Relaxed crystal structures

BaTi2O5 (Pnma), relaxed in r2SCAN:
{"group": "Pnma", "cell": {"a": 10.304, "b": 3.919, "c": 10.913}, "sites": [["Ba", "4c", 0.05, 0.25, 0.177], ["Ti", "4c", 0.1468, 0.25, 0.5923], ["Ti", "4c", 0.2662, 0.25, 0.8974], ["O", "4c", 0.0996, 0.25, 0.9246], ["O", "4c", 0.1992, 0.25, 0.417], ["O", "4c", 0.2654, 0.25, 0.7201], ["O", "4c", 0.3258, 0.25, 0.0694], ["O", "4c", 0.4893, 0.25, 0.8508]]}
